Relaxed point defects in Cu2HgSiTe2Se2 (C2)

Each is one defect in a periodic cell, named by the atoms that it adds and removes. Nearby atoms may have rearranged, and its site needn't be the most stable one. Unless it was free, the lattice is the bulk crystal's, which may come from another functional.

One interstitial Ni atom (Cu12Hg6NiSe12Si6Te12, charge +1, atomic moments summing to 1 μB), loosely relaxed in HSE06:
49
Lattice="-3.6692 8.8982 -5.2832 3.6692 8.8982 5.2832 5.3229 0 -10.552" pbc="T T T"
Se 2.172 10.268 -13.751
Cu 2.995 5.838 -12.109
Cu 2.896 11.793 -12.036
Te 1.214 7.599 -11.391
Hg 5.328 14.885 -10.533
Te 3.168 4.705 -9.79
Te 3.196 10.557 -9.809
Ni 0.881 6.25 -9.131
Cu 1.467 8.787 -9.092
Se 5.897 7.289 -8.461
Se -0.437 10.219 -8.495
Se 5.879 13.203 -8.481
Si 3.948 0.194 -7.93
Si 4.031 6.111 -7.894
Si 4.007 12.018 -7.927
Se 2.075 13.171 -7.424
Se 2.182 7.336 -7.269
Cu 6.591 8.829 -6.756
Cu 0.168 11.789 -6.788
Cu 0.266 5.876 -6.69
Te 4.803 4.623 -6.035
Te -1.534 7.601 -6.035
Te 4.826 10.565 -6.046
Hg 2.504 14.874 -5.505
Hg 2.673 3.016 -5.257
Hg 2.704 9.088 -5.051
Te 0.54 4.616 -4.503
Te 6.864 7.607 -4.526
Te 0.49 10.627 -4.515
Cu 5.121 5.864 -3.833
Cu -1.253 8.864 -3.823
Cu 5.146 11.764 -3.816
Se 3.235 7.259 -3.182
Se 3.25 13.162 -3.137
Si 1.35 0.15 -2.65
Si 1.322 6.109 -2.647
Si 1.283 12.078 -2.621
Se -0.529 7.329 -2.109
Se 5.764 10.269 -2.057
Se -0.576 13.262 -2.068
Cu 3.879 8.844 -1.494
Te 2.096 4.639 -0.76
Te 2.116 10.575 -0.779
Hg 0.014 2.947 -0.033
Hg 0.016 8.938 0.016
Te 4.18 7.611 0.741
Cu 2.434 5.859 1.456
Cu 2.432 11.784 1.452
Se 3.127 10.237 3.158

One interstitial Ni atom (Cu12Hg6NiSe12Si6Te12), loosely relaxed in HSE06:
49
Lattice="-3.6692 8.8982 -5.2832 3.6692 8.8982 5.2832 5.3229 0 -10.552" pbc="T T T"
Se 2.354 10.226 -13.687
Cu 2.893 5.878 -12.025
Cu 2.892 11.857 -12.028
Te 1.128 7.629 -11.322
Hg 5.279 8.937 -10.529
Hg 5.298 14.849 -10.528
Te 3.174 10.609 -9.793
Te 3.166 4.65 -9.746
Cu 1.427 8.857 -9.096
Ni 3.937 2.294 -8.658
Se 5.851 7.305 -8.444
Se -0.464 10.251 -8.449
Se 5.867 13.227 -8.442
Si 3.996 0.206 -7.945
Si 3.974 6.116 -7.876
Si 3.992 12.028 -7.894
Se 2.117 7.345 -7.347
Se 2.121 13.229 -7.35
Cu 0.247 5.901 -6.777
Cu 0.221 11.839 -6.771
Cu 6.566 8.837 -6.731
Te -1.563 7.579 -6.07
Te 4.777 4.646 -6.001
Te 4.834 10.598 -6.009
Hg 2.696 8.982 -5.272
Hg 2.716 14.867 -5.266
Hg 2.629 3.007 -5.221
Te 0.558 10.609 -4.551
Te 0.496 4.666 -4.538
Te 6.843 7.601 -4.508
Cu -1.109 8.797 -3.896
Cu 5.102 5.874 -3.78
Cu 5.111 11.78 -3.728
Se 3.194 7.284 -3.206
Se 3.211 13.22 -3.174
Si 1.323 0.144 -2.67
Si 1.311 6.105 -2.655
Si 1.316 12.046 -2.639
Se -0.555 7.304 -2.093
Se -0.548 13.264 -2.112
Se 5.706 10.239 -1.99
Cu 3.75 8.82 -1.475
Te 2.129 4.672 -0.762
Te 2.075 10.59 -0.743
Hg 0.095 2.965 -0.108
Te 4.216 7.593 0.722
Cu 2.42 5.914 1.462
Cu 2.42 11.828 1.465
Se 3.111 10.231 3.129

One interstitial Ni atom (Cu12Hg6NiSe12Si6Te12, charge +2), loosely relaxed in HSE06:
49
Lattice="-3.6692 8.8982 -5.2832 3.6692 8.8982 5.2832 5.3229 0 -10.552" pbc="T T T"
Se 2.272 10.286 -13.722
Cu 2.844 5.868 -11.979
Cu 2.927 11.864 -12.031
Te 1.095 7.628 -11.289
Hg 5.292 8.939 -10.526
Hg 5.314 14.788 -10.52
Te 3.241 4.582 -9.755
Te 3.187 10.599 -9.808
Cu 1.44 8.876 -9.076
Ni 3.769 2.222 -8.648
Se 5.862 7.27 -8.471
Se -0.464 10.234 -8.433
Se 5.849 13.216 -8.415
Si 3.967 0.083 -7.979
Si 3.982 6.1 -7.858
Si 3.974 12.004 -7.879
Se 2.075 7.285 -7.378
Se 2.088 13.211 -7.349
Cu 0.187 11.832 -6.755
Cu 0.196 5.9 -6.74
Cu 6.499 8.822 -6.744
Te 4.766 4.606 -5.997
Te -1.604 7.582 -6.025
Te 4.788 10.576 -5.976
Hg 2.66 8.917 -5.293
Hg 2.659 14.842 -5.312
Hg 2.64 3.058 -5.107
Te 6.842 7.531 -4.558
Te 0.538 10.571 -4.551
Te 0.478 4.663 -4.516
Cu 5.069 5.853 -3.773
Cu -1.153 8.806 -3.842
Cu 5.063 11.842 -3.694
Se 3.184 7.282 -3.201
Se 3.214 13.257 -3.185
Si 1.309 0.137 -2.653
Si 1.332 12.017 -2.651
Si 1.277 6.115 -2.638
Se -0.606 7.302 -2.05
Se -0.526 13.253 -2.117
Se 5.75 10.283 -1.956
Cu 3.747 8.847 -1.495
Te 2.109 4.671 -0.75
Te 2.092 10.598 -0.722
Hg 0.104 2.927 -0.14
Te 4.228 7.608 0.701
Cu 2.452 5.91 1.463
Cu 2.419 11.828 1.505
Se 3.073 10.206 3.156
